Relaxed structures from a DFT study of Mg at the Σ5 (310)[001] symmetric tilt grain boundary in fcc Cu

They can include metastable forms and reference structures, such as a clean host or a free molecule. Learned potentials proposed many of the starting structures, and made any amorphous part.

A periodic cell (Cu159Mg), relaxed in r2SCAN with the first 24 atoms held:
160
Lattice="7.1513 5.6536 0 -7.1513 5.6536 0 0 0 23.2678" pbc="T T T"
Cu 0.894 0.896 0
Cu -4.469 4.713 0
Cu -0.894 4.713 0
Cu 2.682 4.714 0
Cu -2.682 6.549 0
Cu 0.894 6.549 0
Cu 4.47 6.549 0
Cu -0.894 10.367 0
Cu -2.681 3.13 1.147
Cu 0.894 3.131 1.147
Cu -2.682 8.784 1.147
Cu 0.894 8.784 1.147
Cu -0.894 1.404 1.563
Cu -4.469 7.059 1.563
Cu -0.894 7.058 1.563
Cu 2.682 7.058 1.563
Cu -0.894 1.404 21.704
Cu -4.469 7.059 21.704
Cu -0.894 7.058 21.704
Cu 2.682 7.058 21.704
Cu -2.681 3.13 22.12
Cu 0.894 3.131 22.12
Cu -2.682 8.784 22.12
Cu 0.894 8.784 22.12
Cu -6.256 5.357 2.096
Cu -2.681 5.357 2.096
Cu 0.893 5.357 2.096
Cu 4.47 5.357 2.095
Cu -4.469 3.697 2.701
Cu -0.894 3.697 2.701
Cu 2.682 3.697 2.701
Cu -0.892 9.351 2.701
Cu 0.894 1.957 3.286
Cu -2.682 7.609 3.287
Cu 0.894 7.61 3.286
Cu 4.47 7.609 3.285
Cu -4.467 5.933 3.825
Cu -0.894 5.934 3.824
Cu 2.682 5.934 3.821
Cu 6.26 5.934 3.821
Cu -2.68 4.242 4.385
Cu 0.893 4.243 4.385
Cu 4.471 4.242 4.378
Cu 0.898 9.896 4.384
Cu -0.894 2.545 4.964
Cu 2.684 2.543 4.964
Cu -0.891 8.197 4.963
Cu 2.687 8.198 4.964
Cu 0.896 0.845 5.529
Cu -2.68 6.496 5.534
Cu 0.896 6.499 5.529
Cu 4.472 6.496 5.527
Cu -4.461 4.811 6.089
Cu -0.896 4.811 6.089
Cu 2.688 4.809 6.077
Cu -0.893 10.463 6.077
Cu 0.892 3.111 6.645
Cu -2.679 8.764 6.641
Cu 0.901 8.765 6.645
Cu -2.679 3.114 6.654
Cu -0.9 1.409 7.224
Cu -4.462 7.068 7.231
Cu -0.894 7.068 7.23
Cu 2.696 7.063 7.224
Cu -6.255 5.374 7.776
Cu -2.677 5.382 7.814
Cu 0.899 5.374 7.776
Cu 4.473 5.364 7.795
Cu -4.457 3.696 8.337
Cu -0.897 3.696 8.337
Cu 2.687 3.7 8.318
Cu -0.89 9.353 8.318
Cu 0.883 1.954 8.888
Cu -2.677 7.638 8.925
Cu 0.913 7.608 8.888
Cu 4.474 7.601 8.922
Cu 2.692 5.939 9.512
Cu 6.256 5.939 9.512
Cu -4.474 5.962 9.525
Cu -0.879 5.963 9.525
Cu 0.887 4.273 10.023
Cu 0.912 9.926 10.024
Cu -2.677 4.223 10.073
Cu 4.474 4.238 10.092
Cu -0.872 2.496 10.481
Cu 2.607 2.572 10.468
Cu -0.81 8.226 10.469
Cu 2.67 8.15 10.481
Cu 0.943 0.94 11.632
Cu -4.499 4.696 11.632
Cu -0.851 4.695 11.632
Cu 2.655 4.787 11.632
Cu 0.855 6.594 11.632
Cu 4.474 6.595 11.632
Mg -2.678 6.654 11.634
Cu -0.856 10.441 11.632
Cu -0.871 2.496 12.786
Cu 2.609 2.572 12.799
Cu -0.809 8.226 12.8
Cu 2.672 8.151 12.786
Cu -2.675 4.222 13.191
Cu 4.476 4.237 13.172
Cu 0.888 4.272 13.241
Cu 0.913 9.927 13.241
Cu -4.474 5.962 13.741
Cu -0.879 5.961 13.741
Cu 2.693 5.938 13.754
Cu 6.256 5.938 13.755
Cu -2.676 7.639 14.341
Cu 4.476 7.601 14.343
Cu 0.885 1.955 14.378
Cu 0.916 7.609 14.378
Cu -4.457 3.697 14.93
Cu -0.897 3.696 14.93
Cu 2.687 3.7 14.949
Cu -0.89 9.354 14.949
Cu -6.253 5.374 15.489
Cu -2.677 5.383 15.452
Cu 0.9 5.374 15.489
Cu 4.474 5.365 15.471
Cu -0.9 1.409 16.042
Cu -4.461 7.068 16.035
Cu -0.893 7.067 16.035
Cu 2.697 7.063 16.042
Cu -2.678 3.115 16.611
Cu 0.893 3.112 16.622
Cu -2.677 8.765 16.625
Cu 0.903 8.765 16.621
Cu -4.461 4.812 17.179
Cu -0.897 4.812 17.179
Cu 2.687 4.81 17.191
Cu -0.894 10.464 17.191
Cu 0.898 0.845 17.737
Cu -2.678 6.496 17.731
Cu 0.897 6.499 17.737
Cu 4.473 6.496 17.738
Cu -0.894 2.545 18.303
Cu 2.683 2.543 18.303
Cu -0.891 8.197 18.303
Cu 2.687 8.198 18.303
Cu -2.68 4.243 18.882
Cu 0.893 4.244 18.882
Cu 4.471 4.243 18.889
Cu 0.898 9.897 18.882
Cu -4.467 5.933 19.443
Cu -0.894 5.934 19.443
Cu 2.682 5.934 19.446
Cu 6.26 5.934 19.446
Cu 0.895 1.957 19.98
Cu -2.68 7.609 19.979
Cu 0.896 7.61 19.98
Cu 4.471 7.61 19.981
Cu -4.469 3.697 20.567
Cu -0.894 3.697 20.567
Cu 2.681 3.697 20.566
Cu -0.893 9.351 20.567
Cu -6.255 5.358 21.171
Cu -2.68 5.358 21.17
Cu 0.894 5.358 21.17
Cu 4.471 5.358 21.172

A periodic cell (Cu159Mg), relaxed in r2SCAN with the first 24 atoms held:
160
Lattice="7.1513 5.6536 0 -7.1513 5.6536 0 0 0 23.2678" pbc="T T T"
Cu 0.894 0.896 0
Cu -4.469 4.713 0
Cu -0.894 4.713 0
Cu 2.682 4.714 0
Cu -2.682 6.549 0
Cu 0.894 6.549 0
Cu 4.47 6.549 0
Cu -0.894 10.367 0
Cu -2.681 3.13 1.147
Cu 0.894 3.131 1.147
Cu -2.682 8.784 1.147
Cu 0.894 8.784 1.147
Cu -0.894 1.404 1.563
Cu -4.469 7.059 1.563
Cu -0.894 7.058 1.563
Cu 2.682 7.058 1.563
Cu -0.894 1.404 21.704
Cu -4.469 7.059 21.704
Cu -0.894 7.058 21.704
Cu 2.682 7.058 21.704
Cu -2.681 3.13 22.12
Cu 0.894 3.131 22.12
Cu -2.682 8.784 22.12
Cu 0.894 8.784 22.12
Cu -6.257 5.352 2.093
Cu -2.681 5.352 2.094
Cu 0.894 5.352 2.094
Cu 4.469 5.351 2.095
Cu -4.469 3.689 2.7
Cu -0.893 3.689 2.7
Cu 2.683 3.687 2.702
Cu -0.893 9.341 2.701
Cu 0.895 1.944 3.284
Cu -2.681 7.596 3.283
Cu 0.894 7.598 3.284
Cu 4.469 7.597 3.278
Cu -4.468 5.919 3.82
Cu -0.892 5.919 3.821
Cu 2.682 5.916 3.82
Cu 6.259 5.917 3.819
Cu -2.681 4.223 4.378
Cu 0.895 4.224 4.38
Cu 4.471 4.218 4.383
Cu 0.895 9.878 4.379
Cu -0.896 2.521 4.955
Cu 2.687 2.521 4.963
Cu -0.895 8.175 4.962
Cu 2.688 8.175 4.955
Cu 0.894 0.818 5.524
Cu -2.68 6.472 5.525
Cu 0.897 6.472 5.524
Cu 4.471 6.467 5.513
Cu -4.461 4.78 6.077
Cu -0.896 4.78 6.078
Cu 2.69 4.777 6.081
Cu -0.896 10.431 6.08
Cu -2.68 3.071 6.645
Cu 0.888 3.08 6.628
Cu 0.904 8.734 6.627
Cu -2.679 8.731 6.665
Cu -0.908 1.375 7.212
Cu -4.459 7.031 7.22
Cu -0.898 7.031 7.22
Cu 2.703 7.029 7.212
Cu -6.253 5.333 7.767
Cu -2.677 5.324 7.785
Cu 0.895 5.332 7.768
Cu 4.472 5.337 7.797
Cu 2.68 3.649 8.328
Cu -4.451 3.652 8.329
Cu -0.904 3.651 8.33
Cu -0.884 9.305 8.327
Cu 0.916 7.58 8.849
Cu 0.879 1.925 8.851
Cu -2.677 7.541 8.943
Cu 4.472 7.563 8.949
Cu -4.472 5.899 9.488
Cu -0.882 5.899 9.49
Cu 2.647 5.931 9.502
Cu 6.297 5.931 9.5
Cu 0.894 4.213 10.021
Cu 0.902 9.87 10.02
Cu -2.677 4.211 10.089
Mg 4.474 4.146 10.278
Cu 2.557 2.429 10.482
Cu -0.857 2.488 10.495
Cu -0.758 8.085 10.481
Cu 2.651 8.144 10.494
Cu -4.496 4.78 11.619
Cu -0.857 4.777 11.62
Cu -2.675 6.627 11.576
Cu 2.541 4.848 11.673
Cu 4.472 6.63 11.693
Cu -0.744 10.507 11.673
Cu 0.93 1.01 11.799
Cu 0.868 6.661 11.794
Cu -0.901 2.566 12.794
Cu 2.734 2.616 12.77
Cu 2.7 8.22 12.793
Cu -0.934 8.27 12.769
Cu -2.676 4.294 13.177
Cu 4.475 4.363 13.174
Cu 0.864 4.275 13.268
Cu 0.935 9.93 13.266
Cu -4.442 6.007 13.72
Cu -0.912 6.006 13.719
Cu 2.67 5.999 13.773
Cu 6.278 5.999 13.775
Cu 0.921 1.999 14.34
Cu 0.878 7.652 14.339
Cu 4.475 7.648 14.358
Cu -2.676 7.674 14.356
Cu -4.446 3.733 14.942
Cu -0.909 3.733 14.943
Cu 2.695 3.743 14.937
Cu -0.898 9.396 14.937
Cu -6.238 5.414 15.481
Cu -2.677 5.415 15.46
Cu 0.884 5.415 15.482
Cu 4.474 5.414 15.48
Cu -0.883 1.448 16.041
Cu -4.459 7.101 16.033
Cu -0.896 7.101 16.033
Cu 2.679 7.101 16.04
Cu -2.678 3.139 16.625
Cu 0.898 3.142 16.609
Cu -2.678 8.8 16.622
Cu 0.897 8.795 16.609
Cu -4.462 4.838 17.183
Cu -0.897 4.838 17.184
Cu 2.681 4.841 17.183
Cu -0.888 10.495 17.183
Cu 0.902 0.871 17.736
Cu -2.678 6.522 17.734
Cu 0.892 6.524 17.736
Cu 4.473 6.523 17.736
Cu -0.889 2.566 18.304
Cu 2.684 2.567 18.301
Cu -0.892 8.221 18.302
Cu 2.681 8.22 18.304
Cu -2.68 4.261 18.885
Cu 0.894 4.261 18.88
Cu 4.471 4.263 18.883
Cu 0.897 9.915 18.88
Cu -4.467 5.949 19.444
Cu -0.894 5.949 19.444
Cu 2.681 5.949 19.443
Cu 6.26 5.949 19.443
Cu 0.897 1.969 19.98
Cu -2.68 7.623 19.979
Cu 0.894 7.623 19.98
Cu 4.471 7.622 19.98
Cu -4.47 3.707 20.569
Cu -0.893 3.707 20.569
Cu 2.682 3.707 20.567
Cu -0.893 9.361 20.568
Cu -6.256 5.363 21.17
Cu -2.68 5.363 21.171
Cu 0.895 5.363 21.169
Cu 4.471 5.363 21.17

A periodic cell (Cu159Mg), relaxed in r2SCAN with the first 24 atoms held:
160
Lattice="7.1513 5.6536 0 -7.1513 5.6536 0 0 0 23.2678" pbc="T T T"
Cu 0.894 0.896 0
Cu -4.469 4.713 0
Cu -0.894 4.713 0
Cu 2.682 4.714 0
Cu -2.682 6.549 0
Cu 0.894 6.549 0
Cu 4.47 6.549 0
Cu -0.894 10.367 0
Cu -2.681 3.13 1.147
Cu 0.894 3.131 1.147
Cu -2.682 8.784 1.147
Cu 0.894 8.784 1.147
Cu -0.894 1.404 1.563
Cu -4.469 7.059 1.563
Cu -0.894 7.058 1.563
Cu 2.682 7.058 1.563
Cu -0.894 1.404 21.704
Cu -4.469 7.059 21.704
Cu -0.894 7.058 21.704
Cu 2.682 7.058 21.704
Cu -2.681 3.13 22.12
Cu 0.894 3.131 22.12
Cu -2.682 8.784 22.12
Cu 0.894 8.784 22.12
Cu -6.254 5.359 2.092
Cu -2.678 5.356 2.098
Cu 0.89 5.357 2.098
Cu 4.466 5.358 2.092
Cu -4.465 3.697 2.7
Cu -0.893 3.693 2.706
Cu 2.678 3.697 2.7
Cu -0.893 9.357 2.689
Cu 0.893 1.954 3.287
Cu -2.682 7.611 3.284
Cu 0.894 7.611 3.283
Cu 4.471 7.608 3.287
Cu -4.464 5.933 3.821
Cu -0.892 5.931 3.827
Cu 2.679 5.933 3.821
Cu 6.258 5.936 3.819
Cu -2.675 4.238 4.39
Cu 0.889 4.238 4.39
Cu 4.468 4.247 4.37
Cu 0.898 9.901 4.37
Cu -0.891 8.209 4.944
Cu -0.892 2.537 4.975
Cu 2.68 2.543 4.96
Cu 2.688 8.196 4.96
Cu 0.9 0.841 5.53
Cu -2.677 6.5 5.524
Cu 0.893 6.499 5.524
Cu 4.466 6.494 5.531
Cu -4.46 4.807 6.075
Cu -0.891 4.802 6.103
Cu 2.678 4.806 6.075
Cu -0.891 10.471 6.072
Cu -2.686 8.784 6.622
Cu 0.903 8.783 6.622
Cu -2.681 3.094 6.663
Cu 0.896 3.095 6.663
Cu -0.89 1.392 7.239
Cu -4.454 7.067 7.227
Cu -0.891 7.088 7.193
Cu 2.672 7.066 7.228
Cu -6.227 5.376 7.789
Cu -2.679 5.366 7.781
Cu 0.897 5.367 7.782
Cu 4.446 5.377 7.789
Cu -0.89 3.646 8.343
Cu -4.449 3.706 8.34
Cu 2.669 3.706 8.34
Cu -0.89 9.383 8.308
Cu 0.935 1.922 8.947
Cu 4.435 7.576 8.947
Cu -2.673 7.698 8.865
Cu 0.891 7.699 8.866
Cu -4.374 5.955 9.536
Cu 2.593 5.956 9.536
Cu 6.261 5.95 9.5
Mg -0.891 5.982 9.629
Cu -2.696 4.151 10.107
Cu 0.917 4.151 10.105
Cu 4.453 4.328 10.066
Cu 0.918 9.981 10.066
Cu -0.89 2.483 10.496
Cu 2.771 2.515 10.503
Cu 2.6 8.169 10.503
Cu -0.891 8.336 10.495
Cu 0.951 0.967 11.613
Cu -4.45 4.764 11.649
Cu 2.671 4.765 11.649
Cu 4.42 6.621 11.613
Cu -0.888 4.653 11.716
Cu -0.89 10.518 11.652
Cu -2.664 6.584 11.778
Cu 0.884 6.587 11.78
Cu -0.887 2.456 12.802
Cu 2.682 2.528 12.8
Cu -0.89 8.2 12.784
Cu 2.693 8.183 12.8
Cu -2.687 4.232 13.238
Cu 0.91 4.232 13.239
Cu 4.475 4.256 13.2
Cu 0.898 9.909 13.2
Cu -0.891 5.956 13.746
Cu -4.467 5.948 13.756
Cu 2.686 5.949 13.756
Cu 6.261 5.927 13.797
Cu 0.903 1.947 14.365
Cu -2.676 7.615 14.354
Cu 0.897 7.615 14.353
Cu 4.472 7.601 14.364
Cu -4.472 3.693 14.946
Cu -0.89 3.689 14.932
Cu 2.692 3.693 14.947
Cu -0.89 9.34 14.944
Cu -6.249 5.365 15.484
Cu -2.676 5.373 15.479
Cu 0.896 5.373 15.479
Cu 4.469 5.366 15.484
Cu -4.463 7.061 16.044
Cu -0.89 7.061 16.041
Cu 2.682 7.061 16.043
Cu -0.89 1.409 16.05
Cu -2.679 3.108 16.62
Cu 0.897 3.109 16.62
Cu -2.677 8.758 16.624
Cu 0.895 8.759 16.623
Cu -4.466 4.807 17.189
Cu -0.892 4.805 17.184
Cu 2.682 4.806 17.189
Cu -0.892 10.46 17.188
Cu 0.898 0.841 17.74
Cu -2.678 6.493 17.739
Cu 0.895 6.493 17.739
Cu 4.471 6.495 17.74
Cu -0.892 2.542 18.306
Cu 2.684 2.541 18.306
Cu -0.892 8.194 18.307
Cu 2.683 8.195 18.305
Cu -2.68 4.24 18.885
Cu 0.894 4.24 18.885
Cu 4.471 4.241 18.885
Cu 0.895 9.895 18.885
Cu -4.468 5.932 19.447
Cu -0.893 5.931 19.446
Cu 2.682 5.932 19.446
Cu 6.258 5.932 19.446
Cu 0.895 1.955 19.982
Cu -2.68 7.608 19.982
Cu 0.895 7.608 19.982
Cu 4.47 7.609 19.982
Cu -4.47 3.696 20.567
Cu -0.894 3.696 20.568
Cu 2.682 3.696 20.567
Cu -0.894 9.35 20.567
Cu -6.256 5.357 21.172
Cu -2.68 5.357 21.172
Cu 0.895 5.357 21.172
Cu 4.471 5.357 21.171

A periodic cell (Cu159Mg), relaxed in r2SCAN with the first 24 atoms held:
160
Lattice="7.1513 5.6536 0 -7.1513 5.6536 0 0 0 23.2678" pbc="T T T"
Cu 0.894 0.896 0
Cu -4.469 4.713 0
Cu -0.894 4.713 0
Cu 2.682 4.714 0
Cu -2.682 6.549 0
Cu 0.894 6.549 0
Cu 4.47 6.549 0
Cu -0.894 10.367 0
Cu -2.681 3.13 1.147
Cu 0.894 3.131 1.147
Cu -2.682 8.784 1.147
Cu 0.894 8.784 1.147
Cu -0.894 1.404 1.563
Cu -4.469 7.059 1.563
Cu -0.894 7.058 1.563
Cu 2.682 7.058 1.563
Cu -0.894 1.404 21.704
Cu -4.469 7.059 21.704
Cu -0.894 7.058 21.704
Cu 2.682 7.058 21.704
Cu -2.681 3.13 22.12
Cu 0.894 3.131 22.12
Cu -2.682 8.784 22.12
Cu 0.894 8.784 22.12
Cu -6.256 5.356 2.094
Cu -2.681 5.356 2.097
Cu 0.894 5.356 2.095
Cu 4.47 5.356 2.09
Cu -4.468 3.696 2.702
Cu -0.894 3.696 2.703
Cu 2.682 3.695 2.7
Cu -0.892 9.349 2.699
Cu 0.893 1.953 3.284
Cu -2.681 7.606 3.286
Cu 0.896 7.607 3.284
Cu 4.47 7.607 3.287
Cu -4.468 5.932 3.824
Cu -0.892 5.932 3.824
Cu 2.687 5.928 3.82
Cu 6.255 5.928 3.819
Cu -2.68 4.241 4.386
Cu 0.896 4.239 4.38
Cu 4.471 4.239 4.372
Cu 0.894 9.892 4.38
Cu -0.894 2.538 4.964
Cu 2.682 2.541 4.96
Cu -0.889 8.195 4.96
Cu 2.687 8.192 4.964
Cu 0.883 0.836 5.52
Cu -2.679 6.498 5.539
Cu 0.908 6.49 5.52
Cu 4.471 6.483 5.532
Cu -4.47 4.802 6.078
Cu -0.887 4.802 6.079
Cu 2.688 4.804 6.086
Cu -0.894 10.457 6.086
Cu -2.678 3.091 6.646
Cu 0.894 3.109 6.642
Cu -2.68 8.773 6.637
Cu 0.898 8.763 6.642
Cu -0.899 1.405 7.235
Cu -4.488 7.056 7.211
Cu -0.868 7.058 7.21
Cu 2.693 7.06 7.234
Cu -2.677 5.337 7.77
Cu -6.26 5.374 7.784
Cu 0.903 5.375 7.784
Cu 4.472 5.361 7.818
Cu -4.468 3.698 8.333
Cu -0.886 3.697 8.333
Cu 2.662 3.716 8.351
Cu -0.868 9.371 8.351
Cu 0.886 1.968 8.9
Cu 0.908 7.626 8.899
Cu 4.473 7.62 8.931
Mg -2.677 7.583 9.019
Cu -4.552 5.932 9.54
Cu -0.8 5.935 9.542
Cu 2.675 5.967 9.543
Cu 6.27 5.965 9.542
Cu -2.676 4.305 10.051
Cu 0.899 4.255 10.076
Cu 4.473 4.298 10.114
Cu 0.897 9.911 10.078
Cu -0.891 2.542 10.49
Cu 2.575 2.531 10.542
Cu -0.778 8.188 10.542
Cu 2.687 8.197 10.49
Cu -4.458 4.769 11.646
Cu -0.894 4.768 11.646
Cu 4.472 6.616 11.644
Cu 0.887 0.94 11.691
Cu 2.679 4.772 11.65
Cu -2.677 6.606 11.742
Cu 0.908 6.595 11.693
Cu -0.883 10.427 11.651
Cu -0.89 2.53 12.789
Cu 2.704 2.538 12.82
Cu -0.905 8.192 12.821
Cu 2.689 8.184 12.789
Cu -2.676 4.25 13.215
Cu 0.897 4.252 13.212
Cu 4.475 4.269 13.213
Cu 0.902 9.907 13.211
Cu -4.464 5.954 13.754
Cu -0.891 5.955 13.753
Cu 2.682 5.958 13.75
Cu 6.265 5.958 13.751
Cu 0.899 1.964 14.352
Cu -2.676 7.62 14.375
Cu 0.9 7.618 14.352
Cu 4.475 7.615 14.35
Cu -4.465 3.7 14.937
Cu -0.89 3.7 14.938
Cu 2.685 3.71 14.948
Cu -0.889 9.364 14.948
Cu -6.251 5.379 15.476
Cu -2.677 5.377 15.477
Cu 0.896 5.379 15.475
Cu 4.474 5.382 15.477
Cu -0.889 1.416 16.037
Cu -4.468 7.072 16.042
Cu -0.887 7.072 16.041
Cu 2.685 7.07 16.037
Cu -2.678 3.113 16.617
Cu 0.896 3.115 16.619
Cu -2.678 8.772 16.625
Cu 0.899 8.769 16.619
Cu -4.466 4.813 17.183
Cu -0.892 4.814 17.184
Cu 2.683 4.816 17.188
Cu -0.89 10.47 17.188
Cu 0.897 0.847 17.737
Cu -2.679 6.501 17.735
Cu 0.897 6.501 17.736
Cu 4.473 6.501 17.737
Cu -0.892 2.546 18.303
Cu 2.683 2.548 18.305
Cu -0.891 8.201 18.305
Cu 2.684 8.2 18.303
Cu -2.68 4.245 18.883
Cu 0.894 4.246 18.884
Cu 4.472 4.246 18.886
Cu 0.897 9.899 18.884
Cu -4.468 5.936 19.444
Cu -0.893 5.936 19.444
Cu 2.683 5.936 19.446
Cu 6.259 5.936 19.446
Cu 0.895 1.958 19.981
Cu -2.68 7.612 19.98
Cu 0.895 7.612 19.98
Cu 4.471 7.611 19.981
Cu -4.469 3.698 20.567
Cu -0.894 3.698 20.567
Cu 2.681 3.699 20.567
Cu -0.893 9.352 20.568
Cu -6.255 5.358 21.171
Cu -2.681 5.359 21.17
Cu 0.894 5.359 21.171
Cu 4.471 5.358 21.172

A periodic cell (Cu159Mg), relaxed in r2SCAN with the first 24 atoms held:
160
Lattice="7.1513 5.6536 0 -7.1513 5.6536 0 0 0 23.2678" pbc="T T T"
Cu 0.894 0.896 0
Cu -4.469 4.713 0
Cu -0.894 4.713 0
Cu 2.682 4.714 0
Cu -2.682 6.549 0
Cu 0.894 6.549 0
Cu 4.47 6.549 0
Cu -0.894 10.367 0
Cu -2.681 3.13 1.147
Cu 0.894 3.131 1.147
Cu -2.682 8.784 1.147
Cu 0.894 8.784 1.147
Cu -0.894 1.404 1.563
Cu -4.469 7.059 1.563
Cu -0.894 7.058 1.563
Cu 2.682 7.058 1.563
Cu -0.894 1.404 21.704
Cu -4.469 7.059 21.704
Cu -0.894 7.058 21.704
Cu 2.682 7.058 21.704
Cu -2.681 3.13 22.12
Cu 0.894 3.131 22.12
Cu -2.682 8.784 22.12
Cu 0.894 8.784 22.12
Cu -6.254 5.356 2.091
Cu -2.679 5.356 2.096
Cu 0.892 5.356 2.096
Cu 4.467 5.356 2.091
Cu -4.467 3.696 2.699
Cu -0.893 3.693 2.703
Cu 2.68 3.696 2.699
Cu -0.893 9.351 2.695
Cu 0.894 1.953 3.283
Cu -2.68 7.607 3.284
Cu 0.893 7.607 3.283
Cu 4.47 7.607 3.283
Cu -4.465 5.93 3.819
Cu -0.893 5.928 3.825
Cu 2.68 5.93 3.818
Cu 6.259 5.931 3.812
Cu -2.678 4.235 4.385
Cu 0.892 4.235 4.385
Cu 4.47 4.24 4.372
Cu 0.896 9.895 4.371
Cu -0.892 2.535 4.966
Cu 2.684 2.538 4.957
Cu -0.891 8.196 4.954
Cu 2.685 8.191 4.957
Cu 0.895 0.837 5.517
Cu -2.679 6.491 5.527
Cu 0.895 6.491 5.527
Cu 4.472 6.49 5.518
Cu -4.464 4.8 6.074
Cu -0.891 4.794 6.089
Cu 2.682 4.8 6.074
Cu -0.89 10.466 6.067
Cu -2.679 8.771 6.627
Cu 0.897 8.772 6.626
Cu -2.684 3.091 6.653
Cu 0.901 3.091 6.653
Cu -0.891 1.4 7.232
Cu -4.471 7.055 7.213
Cu -0.89 7.061 7.21
Cu 2.69 7.054 7.213
Cu -2.687 5.345 7.781
Cu 0.906 5.345 7.781
Cu -6.244 5.383 7.775
Cu 4.463 5.383 7.775
Cu -0.89 3.645 8.327
Cu -4.472 3.692 8.332
Cu 2.692 3.691 8.332
Cu -0.889 9.368 8.314
Cu -2.676 7.609 8.842
Cu 0.897 7.611 8.841
Cu 0.929 1.947 8.946
Cu 4.441 7.601 8.946
Cu -0.89 5.864 9.434
Cu -4.421 5.956 9.53
Cu 2.642 5.956 9.53
Cu 6.261 5.968 9.51
Cu 4.472 4.323 10.023
Cu 0.9 9.979 10.024
Cu -2.695 4.221 10.082
Cu 0.916 4.221 10.082
Cu -0.89 2.528 10.488
Cu 2.782 2.522 10.488
Cu 2.589 8.175 10.489
Mg -0.887 8.111 10.583
Cu 0.934 0.983 11.605
Cu -4.499 4.739 11.637
Cu 2.723 4.74 11.636
Cu -0.889 4.802 11.612
Cu 4.437 6.638 11.605
Cu -0.89 10.504 11.649
Cu -2.757 6.529 11.83
Cu 0.977 6.529 11.833
Cu -0.888 2.525 12.78
Cu 2.678 2.531 12.794
Cu 2.697 8.185 12.794
Cu -0.889 8.201 12.937
Cu -2.676 4.244 13.197
Cu 0.9 4.245 13.197
Cu 4.493 4.249 13.22
Cu 0.881 9.903 13.219
Cu -4.487 5.942 13.75
Cu -0.89 5.942 13.749
Cu 2.708 5.942 13.75
Cu 6.261 5.96 13.776
Cu 0.895 1.963 14.355
Cu -2.708 7.606 14.38
Cu 0.93 7.606 14.38
Cu 4.479 7.617 14.355
Cu -4.463 3.7 14.941
Cu -0.89 3.695 14.932
Cu 2.683 3.7 14.941
Cu -0.89 9.38 15.001
Cu -6.248 5.378 15.488
Cu -2.679 5.369 15.473
Cu 0.9 5.37 15.473
Cu 4.469 5.379 15.488
Cu -0.89 1.414 16.049
Cu -4.475 7.064 16.049
Cu -0.89 7.068 16.033
Cu 2.695 7.064 16.048
Cu -2.676 3.111 16.621
Cu 0.896 3.112 16.621
Cu -2.686 8.766 16.63
Cu 0.905 8.766 16.63
Cu -4.464 4.81 17.19
Cu -0.892 4.812 17.18
Cu 2.681 4.81 17.19
Cu -0.892 10.474 17.211
Cu 0.897 0.845 17.746
Cu -2.678 6.497 17.735
Cu 0.896 6.497 17.735
Cu 4.472 6.498 17.747
Cu -0.892 2.546 18.308
Cu 2.681 2.544 18.309
Cu -0.892 8.198 18.304
Cu 2.685 8.198 18.309
Cu -2.678 4.244 18.885
Cu 0.893 4.244 18.885
Cu 4.469 4.243 18.89
Cu 0.898 9.897 18.89
Cu -4.466 5.934 19.448
Cu -0.893 5.934 19.443
Cu 2.681 5.934 19.447
Cu 6.259 5.936 19.456
Cu 0.895 1.957 19.984
Cu -2.68 7.61 19.981
Cu 0.894 7.61 19.981
Cu 4.471 7.611 19.984
Cu -4.468 3.698 20.57
Cu -0.894 3.699 20.57
Cu 2.681 3.698 20.569
Cu -0.894 9.351 20.569
Cu -6.255 5.358 21.174
Cu -2.68 5.358 21.172
Cu 0.894 5.359 21.172
Cu 4.469 5.358 21.173
